Relaxed structures: Pm-3m KMgF3(100) on I4/mcm SrS2(100)

6 cells of KMgF3(100) on 2 of SrS2(100), with [010] along [001]; the film is strained by +3.0% and −3.4% in the plane and +0.4% along its normal. The learned potential PET-MAD placed the film on the substrate, for up to three pairs of terminations. DFT then relaxed up to 6 Å on each side of the interface, with the rest of the substrate held and the rest of the film rigid, and the same atoms of each slab alone.

The interface (90 F, 30 K, 30 Mg, 48 S and 24 Sr atoms), relaxed in r2SCAN+rVV10:
222
Lattice="0 7.6353 0 -12.2057 0 0 0 0 50.4" pbc="T T F"
S -11.313 0 6.732
S -5.211 0 6.732
S -6.989 3.818 6.732
S -0.886 3.818 6.732
Sr -9.152 1.91 7.628
Sr -3.05 1.91 7.628
Sr -9.149 5.727 7.627
Sr -3.046 5.727 7.627
S -6.763 0 8.163
S -0.66 0 8.163
S -11.539 3.82 8.167
S -5.436 3.82 8.167
S -9.854 0.002 9.849
S -3.752 0.002 9.849
S -8.451 3.818 9.85
S -2.348 3.818 9.85
Sr -12.202 1.909 10.546
Sr -6.099 1.909 10.546
Sr -6.103 5.726 10.547
Sr 0 5.726 10.547
S -8.374 0.003 11.352
S -2.271 0.003 11.352
S -9.931 3.819 11.352
S -3.828 3.819 11.352
S -11.462 0 12.883
S -5.359 0 12.883
S -6.846 3.818 12.883
S -0.743 3.818 12.883
Sr -9.154 1.909 13.626
Sr -3.051 1.909 13.626
Sr -9.154 5.727 13.626
Sr -3.051 5.727 13.626
S -6.846 0 14.37
S -0.743 0 14.37
S -11.462 3.818 14.37
S -5.359 3.818 14.37
S -9.898 0 15.934
S -3.795 0 15.934
S -8.411 3.818 15.934
S -2.308 3.818 15.934
Sr -6.103 1.909 16.677
Sr 0 1.909 16.677
Sr -6.103 5.727 16.677
Sr 0 5.727 16.677
S -8.411 0 17.421
S -2.308 0 17.421
S -9.898 3.818 17.421
S -3.795 3.818 17.421
S -11.491 -0.001 18.954
S -5.343 -0.001 18.958
S -6.863 3.817 18.958
S -0.715 3.817 18.954
Sr -9.204 1.914 19.727
Sr -3.002 1.902 19.727
Sr -9.204 5.719 19.727
Sr -3.001 5.732 19.727
S -11.521 3.817 20.541
S -5.375 3.817 20.454
S -6.831 7.634 20.454
S -0.685 7.634 20.541
S -2.276 3.816 21.969
S -9.93 7.634 21.968
S -8.269 3.816 22.057
S -3.937 7.633 22.058
Sr -6.102 1.907 22.685
Sr -6.104 5.724 22.685
Sr -12.204 1.906 22.993
Sr -0.001 5.724 22.991
S -9.962 3.817 23.255
S -2.243 7.634 23.255
S -3.74 3.816 23.483
S -8.465 7.634 23.483
F -0.379 3.814 24.76
F -11.825 7.631 24.759
F -6.102 1.905 25.291
F -6.103 5.722 25.292
Mg -2.242 3.814 25.611
Mg -9.962 7.632 25.612
Mg -9.859 3.814 25.711
Mg -2.346 7.632 25.71
F -10.237 1.929 25.845
F -1.969 1.881 25.847
F -10.234 5.699 25.848
F -1.968 5.747 25.846
F -7.965 3.812 25.946
Mg -6.05 3.813 25.931
Mg -6.154 7.631 25.93
F -4.239 7.631 25.946
F -4.16 3.814 26.218
F -8.045 7.632 26.218
K 0.001 1.904 27.666
F -10.199 3.813 27.74
F -1.912 3.814 27.734
K 0.001 5.722 27.666
F -10.292 7.632 27.734
F -2.005 7.631 27.739
F -6.038 7.631 27.85
K -8.223 1.919 27.876
K -3.981 1.89 27.875
F -6.166 3.813 27.85
K -8.223 5.708 27.875
K -3.981 5.736 27.876
Mg -1.997 3.813 29.746
Mg -10.207 7.631 29.746
F -10.178 1.905 29.767
F -6.103 1.904 29.799
F -2.027 1.904 29.767
F -12.195 3.813 29.777
Mg -10.196 3.813 29.768
F -8.155 3.813 29.805
Mg -6.104 3.813 29.808
F -4.053 3.813 29.771
F -10.178 5.722 29.766
F -6.102 5.722 29.798
F -2.027 5.722 29.767
F -8.151 7.631 29.771
Mg -6.1 7.631 29.808
F -4.049 7.631 29.805
Mg -2.007 7.631 29.768
F -0.009 7.631 29.777
K -8.136 1.904 31.767
K -4.067 1.904 31.767
K 0.001 1.904 31.767
F -10.17 3.813 31.767
F -6.102 3.813 31.767
F -2.033 3.813 31.767
K -8.136 5.722 31.767
K -4.067 5.722 31.767
K 0.001 5.722 31.767
F -10.17 7.63 31.767
F -6.102 7.63 31.767
F -2.033 7.63 31.767
F -10.17 1.904 33.749
F -6.102 1.904 33.749
F -2.033 1.904 33.749
Mg -10.17 3.813 33.749
F -8.136 3.813 33.749
Mg -6.102 3.813 33.749
F -4.067 3.813 33.749
Mg -2.033 3.813 33.749
F 0.001 3.813 33.749
F -10.17 5.722 33.749
F -6.102 5.722 33.749
F -2.033 5.722 33.749
Mg -10.17 7.63 33.749
F -8.136 7.63 33.749
Mg -6.102 7.63 33.749
F -4.067 7.63 33.749
Mg -2.033 7.63 33.749
F 0.001 7.63 33.749
K -8.136 1.904 35.731
K -4.067 1.904 35.731
K 0.001 1.904 35.731
F -10.17 3.813 35.731
F -6.102 3.813 35.731
F -2.033 3.813 35.731
K -8.136 5.722 35.731
K -4.067 5.722 35.731
K 0.001 5.722 35.731
F -10.17 7.63 35.731
F -6.102 7.63 35.731
F -2.033 7.63 35.731
F -10.17 1.904 37.714
F -6.102 1.904 37.714
F -2.033 1.904 37.714
Mg -10.17 3.813 37.714
F -8.136 3.813 37.714
Mg -6.102 3.813 37.714
F -4.067 3.813 37.714
Mg -2.033 3.813 37.714
F 0.001 3.813 37.714
F -10.17 5.722 37.714
F -6.102 5.722 37.714
F -2.033 5.722 37.714
Mg -10.17 7.63 37.714
F -8.136 7.63 37.714
Mg -6.102 7.63 37.714
F -4.067 7.63 37.714
Mg -2.033 7.63 37.714
F 0.001 7.63 37.714
K -8.138 1.901 39.691
K -4.07 1.901 39.691
K -0.001 1.901 39.691
F -10.171 3.813 39.702
F -6.103 3.813 39.702
F -2.034 3.813 39.702
K -8.138 5.719 39.691
K -4.07 5.719 39.691
K -0.001 5.719 39.691
F -10.171 7.631 39.702
F -6.103 7.631 39.702
F -2.034 7.631 39.702
F -10.172 1.903 41.684
F -6.103 1.903 41.684
F -2.035 1.903 41.684
Mg -10.172 3.813 41.699
F -8.137 3.813 41.684
Mg -6.104 3.813 41.699
F -4.069 3.813 41.684
Mg -2.035 3.813 41.699
F 0 3.813 41.684
F -10.172 5.721 41.684
F -6.103 5.721 41.684
F -2.035 5.721 41.684
Mg -10.172 7.63 41.699
F -8.137 7.631 41.684
Mg -6.104 7.63 41.699
F -4.069 7.631 41.684
Mg -2.035 7.63 41.699
F 0 7.631 41.684
K -12.204 1.904 43.608
K -8.136 1.904 43.608
K -4.067 1.904 43.608
K -12.204 5.721 43.608
K -8.136 5.721 43.608
K -4.067 5.721 43.608
F -10.172 3.814 43.681
F -6.103 3.814 43.681
F -2.035 3.814 43.681
F -10.172 7.632 43.681
F -6.103 7.632 43.681
F -2.035 7.632 43.681

The strained slab of Pm-3m KMgF3(100) alone (90 F, 30 K and 30 Mg atoms), relaxed in r2SCAN+rVV10:
150
Lattice="0 7.6353 0 -12.2057 0 0 0 0 32" pbc="T T F"
F -10.17 1.902 6.987
F -6.101 1.902 6.986
F -2.036 1.902 6.996
F -10.172 5.719 6.998
F -6.101 5.72 6.988
F -2.034 5.72 6.982
Mg -10.17 3.809 7.191
F -8.137 3.81 7.156
Mg -6.102 3.811 7.189
F -4.068 3.813 7.154
Mg -2.032 3.813 7.189
F 0.001 3.811 7.157
F -12.204 7.629 7.154
Mg -10.171 7.629 7.189
F -8.136 7.629 7.154
Mg -6.101 7.629 7.188
F -4.066 7.628 7.157
Mg -2.033 7.628 7.189
K -8.136 1.897 9.081
K -4.066 1.906 9.072
K -0.002 1.901 9.08
F -10.17 3.807 9.133
F -6.1 3.811 9.132
F -2.034 3.816 9.133
K -12.195 5.719 9.078
K -8.138 5.722 9.078
K -4.067 5.72 9.081
F -10.17 7.633 9.133
F -6.103 7.63 9.132
F -2.032 7.625 9.132
F -10.167 1.903 11.112
F -6.105 1.903 11.11
F -2.031 1.903 11.107
F -12.204 3.81 11.113
Mg -10.169 3.811 11.12
F -8.136 3.816 11.113
Mg -6.101 3.812 11.12
F -4.067 3.81 11.112
Mg -2.032 3.812 11.12
F -10.172 5.72 11.107
F -6.098 5.721 11.109
F -2.034 5.721 11.113
F -12.203 7.631 11.113
Mg -10.17 7.629 11.12
F -8.135 7.626 11.112
Mg -6.101 7.63 11.12
F -4.066 7.632 11.112
Mg -2.033 7.629 11.12
K -12.204 1.903 13.103
K -8.135 1.903 13.103
K -4.067 1.903 13.103
F -10.169 3.811 13.103
F -6.101 3.811 13.103
F -2.032 3.811 13.103
K -12.204 5.72 13.103
K -8.135 5.72 13.103
K -4.067 5.72 13.103
F -10.169 7.629 13.103
F -6.101 7.629 13.103
F -2.032 7.629 13.103
F -10.169 1.903 15.085
F -6.101 1.903 15.085
F -2.032 1.903 15.085
F -12.204 3.811 15.085
Mg -10.169 3.811 15.085
F -8.135 3.811 15.085
Mg -6.101 3.811 15.085
F -4.067 3.811 15.085
Mg -2.032 3.811 15.085
F -10.169 5.72 15.085
F -6.101 5.72 15.085
F -2.032 5.72 15.085
F -12.204 7.629 15.085
Mg -10.169 7.629 15.085
F -8.135 7.629 15.085
Mg -6.101 7.629 15.085
F -4.067 7.629 15.085
Mg -2.032 7.629 15.085
K -12.204 1.903 17.067
K -8.135 1.903 17.067
K -4.067 1.903 17.067
F -10.169 3.811 17.067
F -6.101 3.811 17.067
F -2.032 3.811 17.067
K -12.204 5.72 17.067
K -8.135 5.72 17.067
K -4.067 5.72 17.067
F -10.169 7.629 17.067
F -6.101 7.629 17.067
F -2.032 7.629 17.067
F -10.169 1.903 19.05
F -6.101 1.903 19.05
F -2.032 1.903 19.05
F -12.204 3.811 19.05
Mg -10.169 3.811 19.05
F -8.135 3.811 19.05
Mg -6.101 3.811 19.05
F -4.067 3.811 19.05
Mg -2.032 3.811 19.05
F -10.169 5.72 19.05
F -6.101 5.72 19.05
F -2.032 5.72 19.05
F -12.204 7.629 19.05
Mg -10.169 7.629 19.05
F -8.135 7.629 19.05
Mg -6.101 7.629 19.05
F -4.067 7.629 19.05
Mg -2.032 7.629 19.05
K -8.138 1.899 21.027
K -4.069 1.899 21.027
K -0.001 1.899 21.027
F -10.171 3.812 21.038
F -6.102 3.812 21.038
F -2.034 3.812 21.038
K -8.138 5.717 21.027
K -4.069 5.717 21.027
K -0.001 5.717 21.027
F -10.171 7.629 21.038
F -6.102 7.629 21.038
F -2.034 7.629 21.038
F -10.171 1.902 23.02
F -6.102 1.902 23.02
F -2.034 1.902 23.02
Mg -10.172 3.811 23.035
F -8.137 3.812 23.02
Mg -6.103 3.811 23.035
F -4.068 3.812 23.02
Mg -2.035 3.811 23.035
F 0.001 3.812 23.02
F -10.171 5.72 23.02
F -6.102 5.72 23.02
F -2.034 5.72 23.02
Mg -10.172 7.629 23.035
F -8.137 7.629 23.02
Mg -6.103 7.629 23.035
F -4.068 7.629 23.02
Mg -2.035 7.629 23.035
F 0.001 7.629 23.02
K -12.204 1.902 24.944
K -8.135 1.902 24.944
K -4.066 1.902 24.944
K -12.204 5.72 24.944
K -8.135 5.72 24.944
K -4.066 5.72 24.944
F -10.171 3.813 25.017
F -6.103 3.813 25.017
F -2.034 3.813 25.017
F -10.171 7.63 25.017
F -6.103 7.63 25.017
F -2.034 7.63 25.017

The interface (90 F, 30 K, 30 Mg, 48 S and 24 Sr atoms), relaxed in r2SCAN+rVV10:
222
Lattice="0 7.6353 0 -12.2057 0 0 0 0 51.2" pbc="T T F"
S -11.313 0 6.897
S -5.211 0 6.897
S -6.989 3.818 6.898
S -0.886 3.818 6.898
Sr -9.152 1.91 7.793
Sr -3.05 1.91 7.793
Sr -9.149 5.727 7.792
Sr -3.046 5.727 7.792
S -6.763 0 8.328
S -0.66 0 8.328
S -11.539 3.82 8.332
S -5.436 3.82 8.332
S -9.854 0.002 10.014
S -3.752 0.002 10.014
S -8.451 3.818 10.015
S -2.348 3.818 10.015
Sr -12.202 1.909 10.711
Sr -6.099 1.909 10.711
Sr -6.103 5.726 10.712
Sr 0 5.726 10.712
S -8.374 0.003 11.517
S -2.271 0.003 11.517
S -9.931 3.819 11.517
S -3.828 3.819 11.517
S -11.462 0 13.048
S -5.359 0 13.048
S -6.846 3.818 13.048
S -0.743 3.818 13.048
Sr -9.154 1.909 13.791
Sr -3.051 1.909 13.791
Sr -9.154 5.727 13.791
Sr -3.051 5.727 13.791
S -6.846 0 14.535
S -0.743 0 14.535
S -11.462 3.818 14.535
S -5.359 3.818 14.535
S -9.898 0 16.099
S -3.795 0 16.099
S -8.411 3.818 16.099
S -2.308 3.818 16.099
Sr -6.103 1.909 16.843
Sr 0 1.909 16.843
Sr -6.103 5.727 16.843
Sr 0 5.727 16.843
S -8.411 0 17.586
S -2.308 0 17.586
S -9.898 3.818 17.586
S -3.795 3.818 17.586
S -11.415 0 19.075
S -5.383 0.001 19.138
S -6.834 3.818 19.14
S -0.779 3.818 19.077
Sr -9.075 1.911 19.922
Sr -3.131 1.905 19.906
Sr -9.075 5.726 19.922
Sr -3.131 5.731 19.907
S -0.724 0.001 20.541
S -11.472 3.818 20.543
S -6.737 0.001 20.769
S -5.476 3.818 20.765
S -2.255 3.817 22.127
S -9.956 0.001 22.168
S -3.786 0.002 22.335
S -8.419 3.821 22.38
Sr -0.01 1.914 22.688
Sr -0.008 5.723 22.687
Sr -6.09 1.905 23.136
Sr -6.081 5.735 23.143
S -3.833 3.809 23.492
S -8.361 7.632 23.513
S -10.126 3.819 23.639
S -2.091 7.634 23.606
F -6.018 1.918 25.812
F -6.004 5.776 25.786
K -3.742 0.034 26.191
K -8.229 3.848 26.164
K -12.044 0.032 26.431
K -8.167 0.033 26.411
F -10.142 1.881 26.391
F -1.698 2.004 26.35
K -11.977 3.848 26.442
K -3.684 3.86 26.386
F -1.698 5.697 26.354
F -10.142 5.817 26.389
F -5.957 0.032 28.031
F -5.917 3.852 28.004
Mg -5.949 1.945 28.092
Mg -5.947 5.757 28.107
F -3.934 1.918 28.159
F -7.948 1.973 28.199
F -7.946 5.729 28.197
F -3.934 5.786 28.165
F -1.888 0.034 28.293
Mg -10.019 1.941 28.313
Mg -1.852 1.942 28.285
F -9.998 3.851 28.323
Mg -10.018 5.761 28.312
Mg -1.849 5.761 28.287
F -9.975 0.033 28.414
F -12.041 1.938 28.414
F -1.897 3.851 28.39
F -12.04 5.764 28.414
K -7.948 0.035 30.239
K -3.923 0.034 30.217
F -5.933 1.947 30.169
K -7.951 3.85 30.226
K -3.922 3.849 30.231
F -5.934 5.756 30.172
K -12.046 0.032 30.294
F -1.927 1.923 30.265
F -9.957 1.961 30.278
K -12.042 3.851 30.291
F -9.956 5.741 30.277
F -1.925 5.78 30.265
F -10.007 0.034 32.234
F -5.938 0.034 32.234
F -1.869 0.034 32.234
F -12.041 1.943 32.234
Mg -10.007 1.943 32.234
F -7.972 1.943 32.234
Mg -5.938 1.943 32.234
F -3.904 1.943 32.234
Mg -1.869 1.943 32.234
F -10.007 3.851 32.234
F -5.938 3.851 32.234
F -1.869 3.851 32.234
F -12.041 5.76 32.234
Mg -10.007 5.76 32.234
F -7.972 5.76 32.234
Mg -5.938 5.76 32.234
F -3.904 5.76 32.234
Mg -1.869 5.76 32.234
K -12.041 0.034 34.216
K -7.972 0.034 34.216
K -3.904 0.034 34.216
F -10.007 1.943 34.216
F -5.938 1.943 34.216
F -1.869 1.943 34.216
K -12.041 3.851 34.216
K -7.972 3.851 34.216
K -3.904 3.851 34.216
F -10.007 5.76 34.216
F -5.938 5.76 34.216
F -1.869 5.76 34.216
F -10.007 0.034 36.199
F -5.938 0.034 36.199
F -1.869 0.034 36.199
F -12.041 1.943 36.199
Mg -10.007 1.943 36.199
F -7.972 1.943 36.199
Mg -5.938 1.943 36.199
F -3.904 1.943 36.199
Mg -1.869 1.943 36.199
F -10.007 3.851 36.199
F -5.938 3.851 36.199
F -1.869 3.851 36.199
F -12.041 5.76 36.199
Mg -10.007 5.76 36.199
F -7.972 5.76 36.199
Mg -5.938 5.76 36.199
F -3.904 5.76 36.199
Mg -1.869 5.76 36.199
K -12.041 0.034 38.181
K -7.972 0.034 38.181
K -3.904 0.034 38.181
F -10.007 1.943 38.181
F -5.938 1.943 38.181
F -1.869 1.943 38.181
K -12.041 3.851 38.181
K -7.972 3.851 38.181
K -3.904 3.851 38.181
F -10.007 5.76 38.181
F -5.938 5.76 38.181
F -1.869 5.76 38.181
F -10.008 0.033 40.172
F -5.939 0.033 40.172
F -1.871 0.033 40.172
F -12.042 1.943 40.169
Mg -10.007 1.943 40.163
F -7.974 1.943 40.169
Mg -5.939 1.943 40.163
F -3.905 1.943 40.169
Mg -1.87 1.943 40.163
F -10.008 3.851 40.172
F -5.939 3.851 40.172
F -1.871 3.851 40.172
F -12.042 5.761 40.169
Mg -10.007 5.761 40.163
F -7.974 5.761 40.169
Mg -5.939 5.761 40.163
F -3.905 5.761 40.169
Mg -1.87 5.761 40.163
F -10.007 1.944 42.149
F -5.939 1.944 42.149
F -1.87 1.944 42.149
F -10.007 5.761 42.149
F -5.939 5.761 42.149
F -1.87 5.761 42.149
K -12.044 0.033 42.191
K -7.975 0.033 42.191
K -3.907 0.033 42.191
K -12.044 3.851 42.191
K -7.975 3.851 42.191
K -3.907 3.851 42.191
F -12.044 1.942 44.116
Mg -10.009 1.944 44.09
F -7.975 1.942 44.116
Mg -5.94 1.944 44.09
F -3.906 1.942 44.116
Mg -1.872 1.944 44.09
F -12.044 5.76 44.116
Mg -10.009 5.762 44.09
F -7.975 5.76 44.116
Mg -5.94 5.762 44.09
F -3.906 5.76 44.116
Mg -1.872 5.762 44.09
F -10.012 0.035 44.304
F -5.943 0.035 44.304
F -1.874 0.035 44.304
F -10.012 3.853 44.304
F -5.943 3.853 44.304
F -1.874 3.853 44.304

The strained slab of Pm-3m KMgF3(100) alone (90 F, 30 K and 30 Mg atoms), relaxed in r2SCAN+rVV10:
150
Lattice="0 7.6353 0 -12.2057 0 0 0 0 32" pbc="T T F"
F -10.007 1.942 6.983
F -5.938 1.944 6.983
F -1.87 1.946 6.983
F -10.007 5.762 6.983
F -5.94 5.762 6.983
F -1.871 5.761 6.982
K -12.037 0.038 7.055
K -7.971 0.034 7.054
K -3.902 0.035 7.053
K -12.04 3.855 7.054
K -7.97 3.851 7.054
K -3.904 3.851 7.054
F -10.008 0.035 8.986
F -5.939 0.035 8.986
F -1.87 0.036 8.984
F -12.041 1.945 8.977
Mg -10.006 1.944 8.958
F -7.972 1.944 8.977
Mg -5.938 1.944 8.958
F -3.904 1.944 8.977
Mg -1.87 1.944 8.958
F -10.007 3.853 8.985
F -5.939 3.853 8.985
F -1.871 3.853 8.987
F -12.041 5.761 8.976
Mg -10.007 5.762 8.958
F -7.973 5.762 8.977
Mg -5.938 5.762 8.957
F -3.904 5.762 8.976
Mg -1.87 5.762 8.957
K -12.041 0.035 10.97
K -7.972 0.034 10.973
K -3.902 0.035 10.971
F -10.006 1.944 10.959
F -5.937 1.945 10.959
F -1.869 1.944 10.959
K -12.04 3.853 10.97
K -7.971 3.852 10.969
K -3.902 3.853 10.97
F -10.006 5.762 10.959
F -5.937 5.762 10.959
F -1.869 5.763 10.959
F -10.005 0.036 12.949
F -5.936 0.036 12.949
F -1.868 0.036 12.949
F -12.039 1.945 12.949
Mg -10.005 1.945 12.949
F -7.971 1.945 12.949
Mg -5.936 1.945 12.949
F -3.902 1.945 12.949
Mg -1.868 1.945 12.949
F -10.005 3.853 12.949
F -5.936 3.853 12.949
F -1.868 3.853 12.949
F -12.039 5.762 12.949
Mg -10.005 5.762 12.949
F -7.971 5.762 12.949
Mg -5.936 5.762 12.949
F -3.902 5.762 12.949
Mg -1.868 5.762 12.949
K -12.039 0.036 14.931
K -7.971 0.036 14.931
K -3.902 0.036 14.931
F -10.005 1.945 14.931
F -5.936 1.945 14.931
F -1.868 1.945 14.931
K -12.039 3.853 14.931
K -7.971 3.853 14.931
K -3.902 3.853 14.931
F -10.005 5.762 14.931
F -5.936 5.762 14.931
F -1.868 5.762 14.931
F -10.005 0.036 16.913
F -5.936 0.036 16.913
F -1.868 0.036 16.913
F -12.039 1.945 16.913
Mg -10.005 1.945 16.913
F -7.971 1.945 16.913
Mg -5.936 1.945 16.913
F -3.902 1.945 16.913
Mg -1.868 1.945 16.913
F -10.005 3.853 16.913
F -5.936 3.853 16.913
F -1.868 3.853 16.913
F -12.039 5.762 16.913
Mg -10.005 5.762 16.913
F -7.971 5.762 16.913
Mg -5.936 5.762 16.913
F -3.902 5.762 16.913
Mg -1.868 5.762 16.913
K -12.039 0.036 18.896
K -7.971 0.036 18.896
K -3.902 0.036 18.896
F -10.005 1.945 18.896
F -5.936 1.945 18.896
F -1.868 1.945 18.896
K -12.039 3.853 18.896
K -7.971 3.853 18.896
K -3.902 3.853 18.896
F -10.005 5.762 18.896
F -5.936 5.762 18.896
F -1.868 5.762 18.896
F -10.007 0.035 20.887
F -5.938 0.035 20.887
F -1.869 0.035 20.887
F -12.041 1.945 20.884
Mg -10.006 1.945 20.878
F -7.972 1.945 20.884
Mg -5.937 1.945 20.878
F -3.904 1.945 20.884
Mg -1.869 1.945 20.878
F -10.007 3.853 20.887
F -5.938 3.853 20.887
F -1.869 3.853 20.887
F -12.041 5.763 20.884
Mg -10.006 5.763 20.878
F -7.972 5.763 20.884
Mg -5.937 5.763 20.878
F -3.904 5.763 20.884
Mg -1.869 5.763 20.878
K -12.042 0.035 22.906
K -7.974 0.035 22.906
K -3.905 0.035 22.906
F -10.006 1.946 22.864
F -5.937 1.946 22.864
F -1.869 1.946 22.864
K -12.042 3.853 22.906
K -7.974 3.853 22.906
K -3.905 3.853 22.906
F -10.006 5.763 22.864
F -5.937 5.763 22.864
F -1.869 5.763 22.864
F -12.042 1.944 24.831
Mg -10.007 1.946 24.805
F -7.974 1.944 24.831
Mg -5.939 1.946 24.805
F -3.905 1.944 24.831
Mg -1.87 1.946 24.805
F -12.042 5.762 24.831
Mg -10.007 5.764 24.805
F -7.974 5.762 24.831
Mg -5.939 5.764 24.805
F -3.905 5.762 24.831
Mg -1.87 5.764 24.805
F -10.01 0.037 25.019
F -5.942 0.037 25.019
F -1.873 0.037 25.019
F -10.01 3.855 25.019
F -5.942 3.855 25.019
F -1.873 3.855 25.019
